Relaxed structures from a DFT study of interstitial H in amorphous In-Ga-Zn oxide (In:Ga:Zn = 2:1:3)

They can include metastable forms and reference structures, such as a clean host or a free molecule. Learned potentials proposed many of the starting structures, and made any amorphous part.

A periodic cell (Ga12HIn24O90Zn36, charge +1), relaxed in r2SCAN:
163
Lattice="12.6884 0 0 0 12.6884 0 0 0 12.6884" pbc="T T T"
O 4.375 5.434 0.064
Ga 6.175 5.925 0.069
Zn 8.887 10.292 0.13
O 1.414 1.803 0.28
In 6.07 2.388 0.531
O 12.191 12.25 0.535
Ga 1.197 3.607 0.578
O 6.988 0.311 0.656
Zn 8.643 4.019 0.653
O 2.23 9.42 0.75
O 4.16 11.99 0.703
O 12.058 3.828 0.764
O 12.11 9.645 0.808
Zn 11.109 5.506 0.997
O 5.691 7.691 1.013
O 8.784 8.359 1.044
In 0.643 8.003 1.376
Zn 3.919 8.372 1.449
In 8.831 0.933 1.537
O 9.51 11.547 1.533
In 5.989 11.33 1.64
O 4.424 2.482 1.737
Ga 3.461 5.461 1.667
O 10.849 1.506 1.755
Ga 11.299 11.078 1.806
O 6.938 5.498 1.88
Zn 2.906 10.909 1.917
In 0.452 0.832 1.962
O 2.206 4.188 1.999
H 7.067 4.521 2.007
O 2.585 7.055 2.016
Zn 3.809 0.747 2.054
O 7.45 2.71 2.079
O 11.685 6.892 2.123
Zn 7.131 8.509 2.1
O 9.711 4.497 2.158
Zn 10.208 8.22 2.331
O 4.421 9.846 2.608
O 2.243 12.562 2.782
O 7.219 10.246 2.937
In 11.089 3.163 2.972
O 4.495 5.254 3.248
O 10.677 9.889 3.232
O 12.255 11.984 3.278
O 5.348 12.681 3.27
Zn 6.628 1.523 3.425
O 0.319 2.428 3.367
Zn 4.203 3.295 3.476
O 8.282 0.484 3.633
Ga 6.167 5.932 3.555
O 0.631 8.321 3.611
Zn 1.39 4.02 3.755
Zn 9.161 5.331 3.776
In 8.919 11.099 3.804
Zn 2.262 7.225 4.047
O 9.701 7.217 4.009
O 6.546 7.7 3.964
Zn 5.022 8.985 4.263
O 11.019 4.79 4.438
In 11.871 6.789 4.366
In 12.613 10.135 4.36
O 1.105 5.731 4.532
O 5.614 2.573 4.692
O 7.447 5.207 4.679
Zn 11.647 0.554 4.751
O 2.71 2.947 4.843
Zn 2.183 12.444 4.798
O 10.562 2.225 4.942
O 1.828 10.582 5.099
O 3.714 7.701 5.214
In 5.372 12.022 5.247
In 8.258 7.878 5.319
Zn 8.925 1.098 5.432
O 10.115 12.166 5.366
O 8.422 9.906 5.633
Zn 6.88 3.71 5.715
O 0.638 0.659 5.819
O 4.944 10.108 5.827
Ga 11.13 3.708 5.929
O 11.478 9.378 5.928
O 3.673 0.317 5.997
Ga 1.363 2.346 6.054
In 4.272 2.451 6.327
Zn 0.896 5.648 6.531
O 11.955 6.677 6.495
In 2.975 9.629 6.546
Zn 10.149 10.605 6.526
O 6.964 12.293 6.541
O 7.96 2.341 6.621
O 0.165 3.624 6.587
O 5.215 4.357 6.767
In 4.221 6.503 6.866
O 8.648 7.142 7.169
O 1.418 8.249 7.263
Zn 7.503 10.589 7.288
O 10.317 4.397 7.408
O 2.541 5.448 7.419
Ga 12.433 8.984 7.441
O 2.514 2.291 7.518
Zn 12.559 12.663 7.592
Zn 6.878 1.037 7.846
O 0.143 10.754 7.923
O 11.134 1.238 8.006
Zn 8.745 3.513 7.986
In 10.544 6.5 8.025
O 3.848 8.291 8.113
O 5.057 1.578 8.154
O 9.353 11.141 8.211
In 3.224 0.342 8.306
O 3.189 10.926 8.341
O 5.726 6.385 8.372
Zn 2.353 3.966 8.644
Ga 5.617 4.574 8.595
Zn 9.622 0.358 8.679
O 6.882 9.392 8.7
O 11.428 8.284 8.828
In 7.436 7.37 8.889
Ga 2.217 7.806 8.9
O 1.183 0.154 9.07
In 11.73 2.955 9.123
O 7.177 3.836 9.078
In 4.889 9.905 9.216
O 7.968 0.856 9.473
Ga 1.091 10.986 9.553
O 0.99 3.177 9.737
O 4.178 4.105 9.696
O 9.742 3.284 9.78
O 11.856 5.276 9.755
O 9.171 6.585 9.76
Zn 9.557 10.361 9.884
Zn 4.762 2.244 10.03
O 2.11 6.358 9.995
O 1.399 9.077 10.037
O 5.367 11.683 10.265
O 3.308 1.078 10.437
Zn 10.09 5.004 10.551
In 7.929 2.707 10.703
O 12.137 10.862 10.687
In 1.273 1.399 10.848
In 11.942 8.752 10.827
Ga 0.555 5.781 10.88
O 11.802 1.463 10.993
O 4.382 8.857 10.961
Zn 3.38 5.26 11.094
In 7.101 12.309 11.235
O 6.124 1.714 11.258
O 9.85 9.099 11.265
O 2.077 11.354 11.258
O 9.216 11.756 11.293
O 6.887 7.087 11.39
Zn 2.707 9.442 11.53
Zn 3.897 12.198 11.483
Zn 11.082 12.388 11.462
In 8.913 7.348 11.851
O 1.67 4.78 11.968
O 12.64 7.175 12.009
Zn 5.969 8.792 11.995
O 6.953 4.212 12.271
O 9.72 5.516 12.343
O 9.102 2.284 12.442
O 6.913 10.384 12.514
Zn 0.631 10.877 12.473
Zn 11.083 2.322 12.578

A periodic cell (Ga12HIn24O90Zn36, charge +1), relaxed in HSE06:
163
Lattice="12.6884 0 0 0 12.6884 0 0 0 12.6884" pbc="T T T"
O 4.378 5.44 0.063
Ga 6.175 5.925 0.063
Zn 8.883 10.293 0.149
O 1.422 1.802 0.297
In 6.083 2.397 0.525
Ga 1.205 3.605 0.584
Zn 8.652 4.03 0.623
O 12.211 12.25 0.568
O 6.995 0.307 0.656
O 2.213 9.418 0.749
O 4.18 11.968 0.715
O 12.072 3.83 0.779
O 12.1 9.648 0.875
Zn 11.096 5.503 0.98
O 5.691 7.686 1.003
O 8.801 8.356 1.024
In 0.64 8.007 1.381
Zn 3.917 8.361 1.447
In 8.821 0.947 1.541
O 9.525 11.568 1.529
In 6.006 11.327 1.643
Ga 3.463 5.464 1.661
O 10.829 1.507 1.771
O 4.464 2.451 1.755
Ga 11.301 11.096 1.84
O 6.944 5.496 1.866
Zn 2.931 10.895 1.925
In 0.475 0.824 1.979
O 2.232 4.174 1.996
H 7.072 4.525 1.988
O 2.579 7.051 2.009
Zn 3.832 0.72 2.063
O 7.454 2.696 2.065
O 9.716 4.49 2.139
O 11.691 6.892 2.106
Zn 7.138 8.508 2.073
Zn 10.23 8.245 2.317
O 4.43 9.821 2.607
O 2.25 12.55 2.787
O 7.251 10.245 2.905
In 11.087 3.162 2.969
O 4.509 5.258 3.228
O 0.31 2.421 3.349
O 10.658 9.911 3.257
O 12.269 11.982 3.301
O 5.358 12.648 3.286
Zn 6.605 1.518 3.408
Zn 4.2 3.304 3.474
Ga 6.18 5.925 3.542
O 8.273 0.492 3.627
O 0.621 8.319 3.609
Zn 1.394 4.009 3.744
Zn 9.167 5.335 3.761
In 8.912 11.127 3.799
O 6.557 7.692 3.949
Zn 2.259 7.218 4.047
O 9.707 7.222 3.991
In 11.881 6.77 4.333
Zn 5.012 8.955 4.266
O 11.031 4.79 4.402
In 12.608 10.123 4.366
O 1.105 5.724 4.517
O 7.445 5.174 4.647
O 5.594 2.558 4.694
Zn 11.644 0.571 4.755
O 2.697 2.945 4.849
Zn 2.16 12.432 4.811
O 10.566 2.253 4.944
O 1.804 10.574 5.135
O 3.716 7.669 5.225
In 8.268 7.93 5.26
In 5.347 12.016 5.263
Zn 8.93 1.134 5.406
O 10.103 12.195 5.362
O 8.413 9.938 5.61
Zn 6.855 3.702 5.706
O 0.626 0.672 5.835
O 4.92 10.102 5.799
Ga 11.115 3.749 5.927
O 3.66 0.319 5.992
O 11.489 9.422 5.952
Ga 1.349 2.357 6.061
In 4.256 2.438 6.322
Zn 0.883 5.635 6.516
O 11.952 6.693 6.45
Zn 10.135 10.632 6.511
O 7.949 2.336 6.616
O 0.151 3.643 6.557
In 2.985 9.633 6.559
O 6.909 12.278 6.567
O 5.19 4.337 6.77
In 4.192 6.496 6.887
O 8.62 7.238 7.122
O 10.195 4.514 7.291
O 1.425 8.278 7.276
Zn 7.501 10.589 7.286
O 2.515 5.458 7.446
Ga 12.446 9.013 7.449
O 2.505 2.28 7.513
Zn 12.583 12.683 7.617
Zn 6.868 1.042 7.847
In 10.489 6.552 7.923
Zn 8.747 3.514 7.972
O 0.119 10.769 7.978
O 11.151 1.24 8.075
O 5.039 1.576 8.15
O 3.847 8.286 8.123
O 9.343 11.134 8.212
In 3.227 0.342 8.314
O 5.737 6.365 8.337
O 3.257 10.941 8.309
Zn 2.353 3.943 8.648
Ga 5.614 4.559 8.587
Zn 9.617 0.345 8.681
O 6.866 9.388 8.696
In 7.42 7.382 8.84
O 11.452 8.245 8.806
Ga 2.215 7.815 8.907
O 1.205 0.14 9.102
O 7.168 3.817 9.075
In 4.895 9.914 9.222
In 11.749 2.876 9.281
O 7.968 0.861 9.476
Ga 1.051 10.993 9.606
O 9.745 3.301 9.748
O 4.183 4.1 9.697
O 9.156 6.612 9.698
O 1.028 3.113 9.767
O 11.895 5.198 9.797
Zn 9.53 10.363 9.894
Zn 4.773 2.234 10.033
O 2.11 6.385 10.02
O 1.393 9.09 10.036
O 5.398 11.668 10.291
O 3.332 1.054 10.446
Zn 10.091 5.051 10.486
In 7.942 2.704 10.689
O 12.13 10.834 10.738
In 11.931 8.728 10.792
In 1.317 1.364 10.89
Ga 0.563 5.784 10.898
O 11.828 1.444 11.046
O 4.384 8.889 10.964
Zn 3.38 5.259 11.092
O 9.857 9.076 11.241
O 6.144 1.724 11.266
O 2.066 11.356 11.283
O 9.213 11.752 11.295
In 7.11 12.318 11.252
O 6.894 7.083 11.394
Zn 2.697 9.435 11.528
Zn 3.915 12.171 11.489
Zn 11.085 12.365 11.516
In 8.906 7.35 11.829
O 1.674 4.782 11.982
O 12.647 7.197 11.999
Zn 5.973 8.789 11.991
O 6.951 4.214 12.271
O 9.726 5.532 12.301
O 9.109 2.291 12.424
O 6.917 10.38 12.525
Zn 0.626 10.845 12.514
Zn 11.088 2.323 12.617

A periodic cell (Ga12HIn24O90Zn36, charge +1), relaxed in r2SCAN:
163
Lattice="12.6884 0 0 0 12.6884 0 0 0 12.6884" pbc="T T T"
O 4.318 5.487 0.104
Zn 8.899 10.323 0.123
O 1.42 1.808 0.277
Ga 6.113 5.908 0.283
O 12.211 12.237 0.526
In 6.044 2.331 0.582
Ga 1.179 3.609 0.577
O 6.983 0.267 0.664
O 2.227 9.4 0.73
O 4.171 11.946 0.704
O 12.048 3.827 0.764
O 12.107 9.638 0.804
O 5.64 7.817 0.892
Zn 8.329 4.13 0.982
Zn 11.039 5.469 0.998
O 8.81 8.418 0.99
In 0.635 7.984 1.363
Zn 3.887 8.374 1.481
O 9.52 11.562 1.531
In 8.826 0.944 1.551
Ga 3.424 5.45 1.708
In 6.004 11.289 1.663
O 10.867 1.485 1.761
O 4.382 2.445 1.756
O 7.187 5.852 1.797
Ga 11.305 11.08 1.8
Zn 2.898 10.89 1.923
In 0.446 0.834 1.951
O 2.172 4.182 2.011
Zn 3.807 0.702 2.068
O 7.445 2.599 2.13
O 11.691 6.862 2.095
O 2.575 7.055 2.053
Zn 7.156 8.368 2.075
O 9.742 4.464 2.196
Zn 10.236 8.215 2.279
O 4.406 9.843 2.643
O 2.229 12.541 2.782
O 7.253 10.157 2.891
In 11.099 3.132 2.993
O 4.607 5.201 3.16
O 10.675 9.88 3.216
O 12.255 11.978 3.274
O 5.346 12.641 3.283
O 0.325 2.398 3.397
Ga 6.317 5.841 3.416
Zn 6.632 1.466 3.482
Zn 4.239 3.273 3.489
O 0.611 8.316 3.604
O 8.287 0.44 3.666
Zn 1.387 4.001 3.771
Zn 9.201 5.314 3.803
In 8.922 11.083 3.782
O 9.734 7.212 3.954
O 6.54 7.647 3.974
Zn 2.244 7.25 4.063
Zn 5.057 8.953 4.268
In 11.878 6.774 4.358
In 12.597 10.131 4.353
O 11.044 4.775 4.467
O 1.119 5.727 4.525
Zn 11.656 0.551 4.749
O 5.619 2.538 4.731
O 7.49 5.15 4.659
Zn 2.166 12.439 4.8
O 2.727 2.957 4.859
O 10.555 2.214 4.965
O 1.816 10.575 5.088
O 3.704 7.71 5.216
In 8.285 7.918 5.212
In 5.341 12.02 5.268
O 10.136 12.158 5.369
Zn 8.924 1.072 5.463
O 8.427 9.925 5.622
Zn 6.9 3.691 5.711
O 0.639 0.657 5.835
O 4.954 10.097 5.834
O 11.469 9.365 5.922
O 3.652 0.322 6.013
Ga 11.136 3.688 5.952
Ga 1.374 2.34 6.062
In 4.274 2.461 6.354
Zn 0.919 5.633 6.514
O 11.978 6.658 6.493
In 2.97 9.613 6.518
Zn 10.167 10.614 6.53
O 6.956 12.347 6.526
O 0.183 3.625 6.581
O 7.973 2.35 6.666
O 5.238 4.364 6.784
In 4.25 6.499 6.841
O 8.779 7.119 7.024
O 1.413 8.25 7.247
Zn 7.521 10.661 7.252
O 2.563 5.466 7.419
Ga 12.429 8.98 7.432
O 2.514 2.305 7.539
O 10.347 4.347 7.465
Zn 12.542 12.669 7.602
Zn 6.872 1.057 7.874
O 0.125 10.755 7.921
O 11.125 1.247 8.026
In 10.602 6.456 8.044
Zn 8.734 3.5 8.052
O 3.849 8.279 8.085
O 5.051 1.591 8.182
O 9.353 11.173 8.202
In 3.211 0.352 8.319
O 3.166 10.931 8.317
O 5.789 6.415 8.35
Ga 5.631 4.599 8.606
In 7.524 7.476 8.601
O 6.872 9.437 8.616
Zn 9.607 0.393 8.712
Zn 2.349 3.991 8.652
O 11.422 8.273 8.817
Ga 2.218 7.784 8.872
O 1.17 0.161 9.082
In 11.699 2.971 9.137
O 7.188 3.911 9.173
In 4.872 9.915 9.155
O 7.955 0.891 9.503
Ga 1.095 10.985 9.541
O 0.965 3.214 9.734
O 4.186 4.137 9.706
O 9.064 6.603 9.734
O 9.72 3.287 9.835
O 11.806 5.314 9.776
Zn 9.61 10.419 9.881
O 2.096 6.344 9.98
O 1.396 9.064 10.005
Zn 4.751 2.266 10.058
O 5.355 11.654 10.266
O 3.294 1.088 10.448
Zn 10.044 5.014 10.589
O 12.136 10.87 10.677
In 1.254 1.433 10.848
In 7.908 2.747 10.808
H 7.018 6.118 10.806
In 11.957 8.759 10.806
Ga 0.543 5.783 10.881
O 4.359 8.808 10.868
O 11.784 1.503 11.016
Zn 3.374 5.275 11.115
O 9.865 9.114 11.222
O 2.091 11.319 11.243
In 7.094 12.326 11.23
O 6.102 1.696 11.282
O 9.234 11.785 11.294
O 6.875 6.844 11.438
Zn 2.697 9.407 11.504
Zn 3.887 12.199 11.486
Zn 11.1 12.416 11.482
In 8.952 7.384 11.85
O 1.657 4.782 11.967
O 12.652 7.193 11.993
Zn 5.814 8.971 12.005
O 6.821 4.179 12.353
O 9.646 5.534 12.357
O 9.048 2.358 12.533
O 6.937 10.399 12.458
Zn 0.642 10.862 12.466
Zn 11 2.38 12.586

A periodic cell (Ga12HIn24O90Zn36, charge +1), relaxed in HSE06:
163
Lattice="12.6884 0 0 0 12.6884 0 0 0 12.6884" pbc="T T T"
O 4.319 5.495 0.1
Zn 8.89 10.328 0.145
O 1.413 1.813 0.277
Ga 6.114 5.904 0.277
In 6.053 2.333 0.578
Ga 1.177 3.614 0.571
O 12.225 12.238 0.554
O 6.986 0.267 0.666
O 2.215 9.397 0.726
O 4.188 11.932 0.711
O 12.053 3.829 0.771
O 5.641 7.814 0.883
O 12.103 9.643 0.87
Zn 8.325 4.123 0.983
Zn 11.03 5.465 0.998
O 8.823 8.418 0.982
In 0.632 7.99 1.37
Zn 3.885 8.367 1.475
O 9.533 11.579 1.532
In 8.821 0.949 1.552
Ga 3.429 5.454 1.702
In 6.014 11.29 1.664
O 10.851 1.487 1.773
O 4.415 2.421 1.771
O 7.184 5.849 1.787
Ga 11.307 11.097 1.832
Zn 2.921 10.879 1.925
In 0.461 0.832 1.956
O 2.188 4.179 1.993
O 2.572 7.052 2.047
Zn 3.826 0.681 2.076
O 7.445 2.586 2.119
O 11.697 6.864 2.084
Zn 7.16 8.374 2.06
O 9.746 4.451 2.19
Zn 10.258 8.24 2.276
O 4.415 9.821 2.638
O 2.231 12.533 2.776
O 7.277 10.167 2.865
In 11.099 3.127 2.995
O 4.619 5.207 3.143
O 10.658 9.902 3.243
O 12.271 11.974 3.293
O 5.354 12.614 3.298
O 0.322 2.396 3.373
Ga 6.327 5.845 3.408
Zn 6.617 1.456 3.468
Zn 4.251 3.284 3.488
O 0.601 8.313 3.606
O 8.284 0.447 3.662
Zn 1.399 3.991 3.753
Zn 9.205 5.318 3.793
In 8.913 11.102 3.783
O 9.745 7.215 3.945
O 6.564 7.646 3.968
Zn 2.242 7.244 4.062
In 11.887 6.753 4.335
Zn 5.053 8.928 4.269
O 11.047 4.771 4.448
In 12.595 10.118 4.358
O 1.119 5.719 4.505
O 7.488 5.128 4.636
O 5.609 2.524 4.733
Zn 11.653 0.554 4.752
Zn 2.148 12.424 4.802
O 2.724 2.952 4.858
O 10.567 2.23 4.965
O 1.799 10.565 5.114
O 3.708 7.682 5.225
In 8.308 7.942 5.186
In 5.319 12.014 5.281
Zn 8.934 1.104 5.443
O 10.123 12.178 5.369
O 8.422 9.935 5.607
Zn 6.878 3.689 5.707
O 0.631 0.663 5.843
O 4.934 10.092 5.806
O 11.484 9.404 5.944
O 3.641 0.326 6.001
Ga 11.137 3.71 5.952
Ga 1.374 2.34 6.057
In 4.265 2.445 6.347
O 0.188 3.633 6.543
Zn 0.914 5.618 6.493
O 11.975 6.657 6.459
In 2.981 9.617 6.525
Zn 10.153 10.631 6.52
O 6.906 12.329 6.55
O 7.968 2.35 6.663
O 5.217 4.343 6.788
In 4.225 6.496 6.862
O 8.772 7.155 7
Zn 7.516 10.651 7.248
O 1.418 8.279 7.254
O 10.311 4.39 7.428
O 2.545 5.474 7.436
Ga 12.442 9.013 7.443
O 2.511 2.292 7.529
Zn 12.562 0.003 7.621
Zn 6.864 1.059 7.874
Zn 8.737 3.5 8.048
In 10.594 6.473 7.994
O 0.103 10.774 7.971
O 11.127 1.248 8.07
O 3.848 8.278 8.091
O 5.036 1.585 8.176
O 9.339 11.162 8.207
In 3.212 0.351 8.323
O 5.793 6.396 8.321
O 3.238 10.948 8.279
Zn 2.346 3.972 8.646
Ga 5.624 4.584 8.599
In 7.512 7.465 8.568
O 6.859 9.415 8.605
Zn 9.597 0.374 8.716
O 11.44 8.252 8.799
Ga 2.216 7.801 8.874
O 1.186 0.153 9.107
In 11.69 2.925 9.224
O 7.179 3.899 9.173
In 4.883 9.924 9.158
O 7.952 0.899 9.508
Ga 1.051 10.997 9.593
O 0.964 3.175 9.727
O 4.185 4.131 9.704
O 9.051 6.624 9.703
O 9.718 3.306 9.833
O 11.824 5.308 9.778
Zn 9.576 10.413 9.893
O 2.098 6.375 9.996
O 1.388 9.08 10
Zn 4.755 2.255 10.058
O 5.379 11.643 10.289
O 3.298 1.077 10.451
Zn 10.047 5.056 10.55
O 12.13 10.85 10.725
In 7.912 2.747 10.803
H 7.033 6.13 10.805
In 11.947 8.743 10.776
In 1.27 1.429 10.863
Ga 0.545 5.804 10.881
O 4.363 8.84 10.867
O 11.793 1.492 11.045
Zn 3.368 5.277 11.11
O 9.872 9.093 11.207
In 7.097 12.336 11.245
O 6.112 1.704 11.29
O 2.081 11.316 11.261
O 9.226 11.782 11.294
O 6.889 6.843 11.443
Zn 2.688 9.402 11.497
Zn 3.891 12.183 11.486
Zn 11.1 12.402 11.524
In 8.952 7.388 11.848
O 1.645 4.776 11.951
O 12.665 7.222 11.985
Zn 5.819 8.972 12.007
O 9.662 5.555 12.333
O 6.819 4.176 12.354
O 9.042 2.352 12.524
O 6.937 10.404 12.468
Zn 0.635 10.838 12.502
Zn 10.997 2.384 12.61

A periodic cell (Ga12HIn24O90Zn36, charge -1), relaxed in r2SCAN:
163
Lattice="12.6884 0 0 0 12.6884 0 0 0 12.6884" pbc="T T T"
Zn 8.89 10.312 0.132
O 1.497 1.805 0.319
O 4.602 4.839 0.442
In 5.795 2.935 0.518
O 12.223 12.246 0.55
Ga 1.288 3.628 0.555
O 7.004 0.19 0.686
O 12.148 3.842 0.697
O 2.205 9.367 0.748
O 4.156 11.842 0.7
O 5.563 7.764 0.764
O 12.112 9.637 0.843
Zn 8.35 4.29 0.908
Zn 11.11 5.451 0.995
O 8.855 8.409 0.988
In 0.636 7.958 1.355
Zn 3.876 8.337 1.412
In 8.752 1.021 1.472
O 9.523 11.579 1.529
O 7.136 5.927 1.644
In 6.032 11.21 1.613
O 10.83 1.493 1.75
Ga 3.514 5.345 1.814
Ga 11.295 11.089 1.817
Zn 3.853 0.597 2.029
In 0.474 0.832 1.966
O 4.459 2.33 1.954
O 7.333 2.727 1.96
O 2.624 6.961 2.015
Zn 7.143 8.224 1.977
Zn 2.902 10.832 1.979
O 2.184 4.13 2.08
O 11.685 6.865 2.116
O 9.763 4.47 2.177
Zn 10.209 8.214 2.327
O 4.394 9.754 2.629
O 7.266 10.046 2.832
O 2.234 12.506 2.791
In 11.062 3.1 3.011
Zn 6.487 1.493 3.231
O 10.675 9.886 3.231
O 4.609 5.173 3.345
Ga 6.358 5.776 3.312
O 12.258 11.986 3.287
O 5.357 12.527 3.261
O 0.288 2.366 3.419
O 8.208 0.503 3.588
Zn 4.186 3.247 3.608
O 0.653 8.307 3.588
In 8.867 11.108 3.711
Zn 1.336 3.976 3.804
Zn 9.242 5.321 3.806
Zn 2.279 7.204 4.033
O 9.728 7.216 4.03
O 6.545 7.577 3.95
Zn 5.091 8.913 4.245
In 11.9 6.772 4.349
In 12.602 10.12 4.339
O 11.101 4.762 4.432
O 1.124 5.718 4.549
O 7.508 5.038 4.557
O 5.607 2.408 4.749
Zn 11.633 0.557 4.757
Zn 2.158 12.439 4.818
O 2.662 2.938 4.917
O 10.527 2.227 4.981
O 1.805 10.572 5.104
O 3.696 7.705 5.22
In 8.213 7.923 5.257
In 5.368 12.038 5.269
O 10.078 12.178 5.299
Zn 8.851 1.081 5.386
O 8.402 9.953 5.575
Zn 6.878 3.625 5.662
O 4.968 10.089 5.788
O 0.608 0.655 5.86
O 11.473 9.405 5.93
O 3.646 0.302 6.011
Ga 11.094 3.718 5.964
Ga 1.327 2.344 6.138
In 4.255 2.431 6.382
O 11.962 6.688 6.478
In 3.004 9.585 6.494
Zn 10.124 10.643 6.479
O 7.964 2.3 6.646
Zn 0.894 5.648 6.558
O 6.942 12.299 6.579
O 0.112 3.615 6.667
O 5.239 4.308 6.748
In 4.238 6.465 6.832
O 8.59 7.3 7.156
O 10.132 4.532 7.264
O 1.426 8.252 7.254
Zn 7.517 10.59 7.267
O 2.569 5.368 7.356
Ga 12.442 8.987 7.426
O 2.495 2.27 7.575
Zn 12.531 12.658 7.627
Zn 6.886 1.045 7.892
In 10.451 6.556 7.926
O 0.123 10.752 7.945
Zn 8.741 3.493 8.006
O 11.132 1.231 8.106
O 3.867 8.272 8.083
O 5.048 1.542 8.185
O 9.364 11.178 8.196
In 3.219 0.331 8.337
O 5.772 6.355 8.291
O 3.191 10.925 8.285
Ga 5.624 4.556 8.585
Zn 2.379 3.981 8.711
O 6.872 9.424 8.664
Zn 9.587 0.39 8.775
O 11.456 8.246 8.799
Ga 2.243 7.817 8.892
In 7.414 7.398 8.951
O 1.176 0.144 9.098
O 7.157 3.776 9.077
In 4.904 9.979 9.136
In 11.785 2.892 9.293
O 7.929 0.9 9.56
Ga 1.064 10.985 9.574
O 4.188 4.061 9.671
O 9.216 6.542 9.692
O 1.07 3.135 9.84
O 9.753 3.28 9.756
O 11.922 5.148 9.858
O 2.102 6.316 9.903
Zn 9.588 10.395 9.874
O 1.407 9.08 10.028
Zn 4.797 2.219 10.064
O 5.398 11.748 10.235
O 3.341 1.035 10.463
Zn 10.112 5.004 10.558
O 12.141 10.847 10.707
In 7.92 2.804 10.801
In 11.966 8.714 10.788
In 1.325 1.335 10.919
Ga 0.641 5.729 10.907
O 4.352 9.002 10.871
O 11.842 1.467 11.071
Zn 3.573 5.39 11.1
H 4.84 6.378 11.22
O 7.009 7.302 11.198
O 9.907 9.1 11.206
O 2.055 11.376 11.279
O 9.256 11.781 11.28
In 7.096 12.379 11.3
O 6.085 1.847 11.424
Zn 2.695 9.458 11.539
Zn 3.937 12.145 11.492
Zn 11.096 12.396 11.509
In 8.972 7.361 11.831
Zn 5.972 8.882 11.833
O 1.866 4.85 12.012
O 0.027 7.171 11.993
O 7.015 4.411 12.106
O 9.745 5.541 12.347
O 6.953 10.393 12.422
O 9.105 2.395 12.484
Zn 0.619 10.838 12.491
Zn 11.038 2.401 12.607
Ga 6.049 6.041 12.574

A periodic cell (Ga12HIn24O90Zn36, charge -1), relaxed in HSE06:
163
Lattice="12.6884 0 0 0 12.6884 0 0 0 12.6884" pbc="T T T"
Zn 8.873 10.326 0.166
O 1.493 1.805 0.323
O 4.604 4.835 0.439
In 5.794 2.948 0.516
Ga 1.286 3.623 0.565
O 12.239 12.245 0.583
O 7.029 0.171 0.68
O 12.153 3.846 0.721
O 2.198 9.36 0.74
O 4.177 11.839 0.708
O 5.566 7.754 0.75
Zn 8.35 4.286 0.901
O 12.114 9.645 0.912
Zn 11.094 5.454 0.984
O 8.866 8.415 0.977
In 0.635 7.966 1.364
Zn 3.877 8.325 1.401
In 8.744 1.034 1.471
O 9.54 11.594 1.539
O 7.135 5.927 1.636
In 6.044 11.214 1.613
O 10.808 1.496 1.766
Ga 3.516 5.344 1.804
O 7.329 2.718 1.939
Ga 11.302 11.104 1.853
Zn 3.871 0.586 2.043
In 0.496 0.823 1.977
O 4.488 2.318 1.96
O 2.624 6.956 2.009
Zn 7.146 8.231 1.96
Zn 2.927 10.823 1.969
O 2.201 4.12 2.075
O 11.69 6.868 2.105
O 9.767 4.462 2.166
Zn 10.23 8.241 2.318
O 4.403 9.731 2.618
O 7.291 10.061 2.808
O 2.243 12.495 2.789
In 11.065 3.102 3.006
Zn 6.476 1.493 3.226
O 4.617 5.179 3.324
Ga 6.361 5.78 3.301
O 10.662 9.905 3.26
O 12.277 11.98 3.31
O 5.369 12.507 3.272
O 0.284 2.36 3.399
O 8.205 0.515 3.58
Zn 4.193 3.256 3.604
O 0.642 8.303 3.59
In 8.862 11.132 3.707
Zn 1.346 3.965 3.795
Zn 9.237 5.329 3.786
O 6.556 7.581 3.933
Zn 2.275 7.197 4.031
O 9.729 7.223 4.015
Zn 5.073 8.886 4.242
In 11.902 6.754 4.322
In 12.599 10.105 4.348
O 11.094 4.762 4.41
O 7.503 5.024 4.533
O 1.119 5.712 4.53
O 5.601 2.409 4.748
Zn 11.633 0.565 4.756
Zn 2.145 12.419 4.824
O 2.665 2.934 4.914
O 10.539 2.245 4.977
O 1.787 10.558 5.132
O 3.693 7.679 5.232
In 8.219 7.958 5.215
In 5.352 12.024 5.275
O 10.067 12.199 5.294
Zn 8.862 1.116 5.363
O 8.394 9.971 5.56
Zn 6.86 3.633 5.661
O 4.947 10.081 5.757
O 0.601 0.659 5.871
O 3.643 0.302 5.993
Ga 11.097 3.741 5.954
O 11.482 9.442 5.955
Ga 1.332 2.34 6.128
In 4.253 2.41 6.373
O 11.945 6.683 6.437
Zn 0.882 5.631 6.533
In 3.014 9.584 6.502
Zn 10.11 10.665 6.467
O 7.962 2.307 6.644
O 0.127 3.63 6.602
O 6.893 12.284 6.601
O 5.213 4.29 6.751
In 4.215 6.464 6.854
O 8.558 7.333 7.112
O 10.117 4.556 7.238
O 1.424 8.278 7.259
Zn 7.516 10.588 7.267
O 2.543 5.397 7.391
Ga 12.453 9.023 7.44
O 2.498 2.256 7.56
Zn 12.55 12.687 7.654
In 10.408 6.598 7.842
Zn 6.88 1.049 7.892
Zn 8.751 3.495 8.008
O 0.094 10.772 7.997
O 3.859 8.267 8.089
O 11.141 1.238 8.164
O 5.035 1.537 8.181
O 3.262 10.941 8.245
O 9.356 11.172 8.203
In 3.223 0.329 8.343
O 5.78 6.336 8.263
Ga 5.621 4.542 8.576
Zn 2.379 3.956 8.702
O 6.854 9.411 8.654
Zn 9.582 0.377 8.786
O 11.478 8.213 8.776
In 7.4 7.397 8.926
Ga 2.233 7.819 8.887
O 1.197 0.13 9.124
O 7.15 3.762 9.074
In 4.91 9.986 9.143
In 11.771 2.868 9.388
O 7.926 0.903 9.57
O 9.212 6.563 9.628
Ga 1.023 10.993 9.624
O 4.187 4.054 9.664
O 1.075 3.083 9.822
O 9.743 3.299 9.762
O 11.95 5.09 9.941
O 2.103 6.348 9.938
Zn 9.576 10.395 9.889
O 1.397 9.09 10.017
Zn 4.799 2.208 10.066
O 5.419 11.737 10.258
O 3.347 1.021 10.467
Zn 10.107 5.052 10.518
In 7.917 2.807 10.802
In 11.963 8.689 10.754
O 12.133 10.821 10.756
In 1.343 1.33 10.933
Ga 0.654 5.742 10.94
O 4.352 9.024 10.871
O 11.855 1.452 11.113
Zn 3.575 5.383 11.091
H 4.861 6.377 11.222
O 7.019 7.305 11.173
O 9.927 9.07 11.18
O 2.048 11.364 11.299
O 9.255 11.773 11.287
In 7.103 12.379 11.307
O 6.088 1.861 11.436
Zn 2.681 9.443 11.525
Zn 3.942 12.131 11.496
Zn 11.098 12.381 11.56
In 8.961 7.377 11.822
Zn 5.975 8.873 11.824
O 1.869 4.837 12.02
O 0.043 7.201 11.997
O 7.015 4.412 12.103
O 9.745 5.575 12.322
O 6.949 10.386 12.429
O 9.104 2.392 12.475
Zn 0.613 10.816 12.525
Zn 11.037 2.404 12.637
Ga 6.053 6.036 12.572
